Relaxed crystal structures

LuCoB2 (Pnma), relaxed in PBE:
{"group": "Pnma", "cell": {"a": 5.7, "b": 5.145, "c": 5.966}, "sites": [["Lu", "4c", 0.0048, 0.25, 0.6587], ["Co", "4c", 0.1804, 0.25, 0.1743], ["B", "8d", 0.3683, 0.0852, 0.4589]]}

MoCoB (Pnma), relaxed in PBE:
{"group": "Pnma", "cell": {"a": 5.739, "b": 3.24, "c": 6.605}, "sites": [["Mo", "4c", 0.0275, 0.25, 0.1738], ["Co", "4c", 0.1436, 0.25, 0.5573], ["B", "4c", 0.772, 0.25, 0.6252]]}

CoB (Cmcm), relaxed in PBE:
{"group": "Cmcm", "cell": {"a": 2.86, "b": 7.191, "c": 3.036}, "sites": [["Co", "4c", 0, 0.1388, 0.25], ["B", "4c", 0, 0.4275, 0.25]]}

NbCoB2 (Pnma), relaxed in PBE:
{"group": "Pnma", "cell": {"a": 5.955, "b": 3.156, "c": 8.176}, "sites": [["Nb", "4c", 0.864, 0.25, 0.1321], ["Co", "4c", 0.5087, 0.25, 0.8868], ["B", "4c", 0.8348, 0.25, 0.8293], ["B", "4c", 0.2674, 0.25, 0.0769]]}

CoB (P213), relaxed in PBE:
{"group": "P2_13", "cell": {"a": 3.992}, "sites": [["Co", "4a", 0.1342, 0.1342, 0.1342], ["B", "4a", 0.8406, 0.8406, 0.8406]]}

Co2AlB2 (Cmmm), relaxed in PBE:
{"group": "Cmmm", "cell": {"a": 2.963, "b": 11.323, "c": 2.691}, "sites": [["Al", "2a", 0, 0, 0], ["Co", "4j", 0, 0.3539, 0.5], ["B", "4i", 0, 0.2073, 0]]}
